Relaxed structures: Fd-3m LaRu2(110) on Pnma YAlO3(001)

1 cell of LaRu2(110) on 1 of YAlO3(001), with [1-10] along [100]; the film is strained by −2.0% and −3.9% in the plane and +4.8% along its normal. The learned potential PET-MAD placed the film on the substrate, for up to three pairs of terminations. DFT then relaxed up to 6 Å on each side of the interface, with the rest of the substrate held and the rest of the film rigid, and the same atoms of each slab alone.

The interface (14 Al, 10 La, 42 O, 20 Ru and 14 Y atoms), relaxed in r2SCAN+rVV10:
100
Lattice="5.3082 0 0 0 7.3587 0 0 0 44.8" pbc="T T F"
O 1.717 0.129 6.674
O 1.718 3.551 6.672
O 0.017 5.519 7.214
Y 2.765 1.843 7.509
Y 2.428 5.521 7.48
Al 0.158 3.725 7.636
Al 0.158 7.313 7.637
O 5.098 1.84 7.706
O 3.788 3.954 8.599
O 3.788 7.083 8.601
O 1.081 3.957 9.19
O 1.083 7.078 9.188
O 2.512 1.839 9.721
Y 5.016 5.519 10.067
Al 2.664 0.001 10.153
Y 0.253 1.84 10.207
Al 2.664 3.677 10.153
O 2.791 5.518 10.579
O 4.205 0.337 11.225
O 4.205 3.342 11.225
O 1.565 0.328 11.696
O 1.565 3.351 11.696
O 0.111 5.519 12.311
Al 0 0 12.74
Y 2.93 1.84 12.679
Al 0 3.679 12.74
Y 2.378 5.519 12.801
O 5.197 1.84 13.169
O 3.752 4.001 13.806
O 3.752 7.037 13.806
O 1.098 4.001 14.258
O 1.098 7.037 14.258
O 2.543 1.84 14.895
Al 2.654 0 15.324
Al 2.654 3.679 15.324
Y 5.032 5.519 15.263
Y 0.276 1.84 15.385
O 2.765 5.519 15.754
O 4.21 0.322 16.39
O 4.21 3.357 16.39
O 1.556 0.322 16.842
O 1.556 3.357 16.842
O 0.111 5.519 17.479
Y 2.93 1.84 17.847
Al 0 0 17.908
Al 0 3.679 17.908
Y 2.378 5.519 17.969
O 5.197 1.84 18.337
O 3.738 4.002 18.942
O 3.743 7.04 18.952
O 1.098 3.98 19.443
O 1.099 7.056 19.447
O 2.539 1.839 20.071
Y 5.016 5.515 20.389
Al 2.67 0.027 20.511
Y 0.287 1.818 20.548
Al 2.662 3.656 20.509
O 2.739 5.514 20.881
O 4.275 3.442 21.427
O 4.271 0.196 21.466
O 1.602 0.346 22.125
O 1.59 3.357 22.13
O 0.184 5.522 22.75
Al 5.213 3.661 22.937
Al 5.224 0.012 22.991
Y 2.461 5.606 23.073
O 5.1 1.856 23.423
Y 2.707 1.908 23.57
O 3.764 4.02 24.023
O 3.7 7.162 24.17
Ru 5.282 0.951 25.419
Ru 2.448 4.105 25.706
La 5.101 5.038 26.001
La 2.506 7.065 26.474
Ru 1.13 2.393 26.775
Ru 3.675 2.284 27.223
Ru 5.052 0.458 28.13
Ru 2.392 4.476 28.246
Ru 0.964 6.041 29.473
Ru 3.752 6.077 29.489
La 4.992 3.367 29.631
La 2.278 1.407 29.665
Ru 2.267 4.253 31.04
Ru 4.886 0.556 31.061
Ru 0.958 2.436 32.496
Ru 3.592 2.371 32.455
La 4.888 5.147 32.478
La 2.231 6.996 32.483
Ru 4.928 0.549 33.877
Ru 2.249 4.268 33.894
La 2.277 1.437 35.212
La 4.917 3.369 35.21
Ru 0.955 6.067 35.391
Ru 3.63 6.111 35.415
Ru 4.937 0.579 36.693
Ru 2.291 4.25 36.671
Ru 0.99 2.44 37.902
Ru 3.638 2.393 37.902
La 4.918 4.851 38.235
La 2.243 7.32 38.24

The strained slab of Fd-3m LaRu2(110) alone (10 La and 20 Ru atoms), relaxed in r2SCAN+rVV10:
30
Lattice="5.3082 0 0 0 7.3587 0 0 0 25.6" pbc="T T F"
Ru 5.089 0.799 6.558
Ru 2.463 4.495 6.601
La 5.092 4.906 6.956
La 2.438 7.18 6.99
Ru 1.191 2.429 7.723
Ru 3.654 2.409 7.712
Ru 5.091 0.34 8.931
Ru 2.433 4.584 9.042
Ru 3.848 6.046 10.325
La 2.392 1.364 10.376
La 5.058 3.277 10.382
Ru 1.027 5.983 10.352
Ru 5.02 0.523 11.873
Ru 2.401 4.22 11.851
Ru 3.725 2.338 13.266
Ru 1.091 2.403 13.307
La 5.022 5.115 13.289
La 2.365 6.963 13.294
Ru 5.062 0.516 14.688
Ru 2.383 4.235 14.706
La 2.41 1.404 16.023
La 5.05 3.336 16.021
Ru 1.089 6.034 16.202
Ru 3.763 6.078 16.226
Ru 5.071 0.546 17.504
Ru 2.424 4.217 17.482
Ru 1.124 2.407 18.713
Ru 3.771 2.36 18.713
La 5.051 4.819 19.047
La 2.376 7.287 19.051

The interface (14 Al, 10 La, 42 O, 20 Ru and 14 Y atoms), relaxed in r2SCAN+rVV10:
100
Lattice="5.3082 0 0 0 7.3587 0 0 0 44.8" pbc="T T F"
O 1.717 0.129 6.508
O 1.718 3.551 6.505
O 0.017 5.519 7.047
Y 2.765 1.843 7.343
Y 2.428 5.521 7.313
O 5.098 1.84 7.54
Al 0.158 3.725 7.47
Al 0.158 7.313 7.47
O 3.788 3.954 8.432
O 3.788 7.083 8.434
O 1.081 3.957 9.023
O 1.083 7.078 9.022
O 2.512 1.839 9.555
Y 5.016 5.519 9.901
Al 2.664 0.001 9.987
Y 0.253 1.84 10.041
Al 2.664 3.677 9.987
O 2.791 5.518 10.412
O 4.205 0.337 11.059
O 4.205 3.342 11.059
O 1.565 0.328 11.53
O 1.565 3.351 11.529
O 0.111 5.519 12.144
Y 2.93 1.84 12.513
Al 0 0 12.574
Al 0 3.679 12.574
Y 2.378 5.519 12.634
O 5.197 1.84 13.003
O 3.752 4.001 13.64
O 3.752 7.037 13.64
O 1.098 4.001 14.091
O 1.098 7.037 14.091
O 2.543 1.84 14.728
Y 5.032 5.519 15.097
Al 2.654 0 15.158
Y 0.276 1.84 15.218
Al 2.654 3.679 15.158
O 2.765 5.519 15.587
O 4.21 0.322 16.224
O 4.21 3.357 16.224
O 1.556 0.322 16.675
O 1.556 3.357 16.675
O 0.111 5.519 17.312
Al 0 0 17.742
Y 2.93 1.84 17.681
Al 0 3.679 17.742
Y 2.378 5.519 17.802
O 5.197 1.84 18.171
O 3.749 3.999 18.801
O 3.748 7.037 18.794
O 1.1 3.997 19.267
O 1.101 7.045 19.272
O 2.524 1.835 19.904
Al 2.67 0.017 20.348
Y 5.033 5.522 20.259
Y 0.276 1.844 20.355
Al 2.665 3.662 20.352
O 2.767 5.521 20.746
O 4.268 0.283 21.302
O 4.255 3.405 21.324
O 1.56 0.255 21.931
O 1.569 3.405 21.892
O 0.05 5.531 22.625
Al 5.219 3.621 22.833
Al 5.193 0.062 22.859
Y 2.488 5.547 22.963
Y 2.506 1.825 23.293
O 0.137 1.846 23.371
O 3.639 7.308 23.801
O 3.689 3.758 23.962
Ru 0.239 5.281 24.886
La 5.134 2.308 25.866
Ru 3.759 7.108 25.88
La 2.527 4.429 26.123
Ru 1.258 7.204 26.099
Ru 2.49 1.604 27.412
Ru 4.917 5.313 27.376
Ru 0.994 3.309 28.849
Ru 3.794 3.378 28.832
La 4.987 0.615 28.878
La 2.267 6.12 28.951
Ru 2.299 1.641 30.245
Ru 4.931 5.225 30.253
La 4.975 2.472 31.73
La 2.318 4.32 31.735
Ru 1.045 7.12 31.748
Ru 3.679 7.054 31.707
Ru 2.349 1.564 33.123
Ru 5.027 5.258 33.066
La 5.028 0.699 34.497
La 2.387 6.142 34.542
Ru 1.058 3.462 34.617
Ru 3.721 3.489 34.635
Ru 2.401 1.735 35.856
Ru 5.051 5.184 35.939
Ru 3.635 7.244 37.223
Ru 1.184 7.265 37.201
La 5.053 2.266 37.588
La 2.399 4.522 37.702
Ru 5.092 5.574 38.328

The strained slab of Fd-3m LaRu2(110) alone (10 La and 20 Ru atoms), relaxed in r2SCAN+rVV10:
30
Lattice="5.3082 0 0 0 7.3587 0 0 0 26.88" pbc="T T F"
Ru 5.007 5.153 6.862
La 4.935 1.879 7.369
La 2.298 4.216 7.389
Ru 1.103 6.938 7.927
Ru 3.538 6.925 7.923
Ru 2.262 1.55 9.058
Ru 4.947 4.825 9.225
Ru 1.056 3.285 10.45
Ru 3.547 3.312 10.463
La 4.912 0.571 10.613
La 2.267 6.03 10.638
Ru 2.257 1.468 12.012
Ru 4.913 5.123 12.006
Ru 3.649 6.934 13.433
La 4.946 2.352 13.456
La 2.288 4.2 13.461
Ru 1.015 6.999 13.474
Ru 2.32 1.444 14.849
Ru 4.997 5.137 14.792
La 4.999 0.578 16.223
Ru 1.028 3.342 16.343
La 2.357 6.021 16.268
Ru 3.691 3.369 16.361
Ru 2.371 1.615 17.582
Ru 5.022 5.064 17.666
Ru 1.155 7.144 18.927
Ru 3.606 7.124 18.949
La 5.024 2.145 19.314
La 2.369 4.402 19.428
Ru 5.063 5.454 20.054

The interface (14 Al, 10 La, 42 O, 20 Ru and 14 Y atoms), relaxed in r2SCAN+rVV10:
100
Lattice="5.3082 0 0 0 7.3587 0 0 0 44.8" pbc="T T F"
O 3.392 0.106 6.545
O 1.704 3.605 6.633
O 0.145 5.619 7.145
Y 2.761 1.975 7.531
Y 2.457 5.644 7.473
Al 0.192 3.791 7.616
Al 4.95 7.308 7.573
O 5.194 1.831 7.739
O 3.8 3.99 8.502
O 3.868 6.945 8.928
O 1.193 7.127 8.959
O 1.087 3.94 9.199
O 2.57 1.857 9.759
Y 5.096 5.529 10.134
Y 0.251 1.824 10.187
Al 2.662 3.687 10.2
Al 2.661 7.352 10.206
O 2.75 5.495 10.648
O 4.232 3.365 11.227
O 4.185 0.361 11.326
O 1.52 0.319 11.671
O 1.568 3.343 11.734
O 0.111 5.519 12.352
Y 2.93 1.84 12.721
Al 0 0 12.782
Al 0 3.679 12.782
Y 2.378 5.519 12.843
O 5.197 1.84 13.211
O 3.752 4.001 13.848
O 3.752 7.037 13.848
O 1.098 4.001 14.3
O 1.098 7.037 14.3
O 2.543 1.84 14.936
Y 5.032 5.519 15.305
Al 2.654 0 15.366
Y 0.276 1.84 15.427
Al 2.654 3.679 15.366
O 2.765 5.519 15.795
O 4.21 0.322 16.432
O 4.21 3.357 16.432
O 1.556 0.322 16.884
O 1.556 3.357 16.884
O 0.111 5.519 17.52
Al 0 0 17.95
Y 2.93 1.84 17.889
Al 0 3.679 17.95
Y 2.378 5.519 18.011
O 5.197 1.84 18.379
O 3.744 4.015 18.997
O 3.762 7.04 19.033
O 1.092 3.98 19.495
O 1.101 7.037 19.46
O 2.559 1.852 20.086
Al 2.669 0.026 20.549
Y 5.017 5.512 20.462
Y 0.264 1.815 20.58
Al 2.661 3.656 20.555
O 2.731 5.507 20.961
O 4.262 3.422 21.503
O 4.224 0.198 21.651
O 1.57 0.406 21.977
O 1.57 3.354 22.189
O 0.148 5.515 22.801
Al 0.134 0.02 23.035
Al 5.196 3.65 23.024
Y 2.428 5.532 23.172
O 5.091 1.821 23.5
Y 2.674 1.853 23.571
O 3.722 3.98 24.1
O 1.466 7.29 24.393
Ru 5.064 1.047 25.488
Ru 2.333 3.895 25.774
La 4.957 4.72 26.23
La 2.233 6.825 26.635
Ru 3.618 1.963 27.078
Ru 1.163 2.121 27.312
Ru 4.841 0.225 28.31
Ru 2.199 4.159 28.348
Ru 0.919 5.753 29.646
Ru 3.666 5.824 29.616
La 4.83 3.125 29.802
La 2.196 1.136 29.886
Ru 4.877 0.292 31.2
Ru 2.188 3.99 31.221
Ru 0.894 2.175 32.615
La 4.841 4.909 32.643
La 2.19 6.757 32.638
Ru 3.568 2.109 32.656
Ru 2.23 3.996 34.037
Ru 4.859 0.278 34.054
La 2.219 1.177 35.37
La 4.887 3.109 35.372
Ru 0.932 5.793 35.575
Ru 3.565 5.838 35.551
Ru 4.901 0.296 36.831
Ru 2.239 3.967 36.853
Ru 3.6 2.106 38.062
Ru 0.94 2.153 38.062
La 4.853 4.585 38.4
La 2.219 7.053 38.395
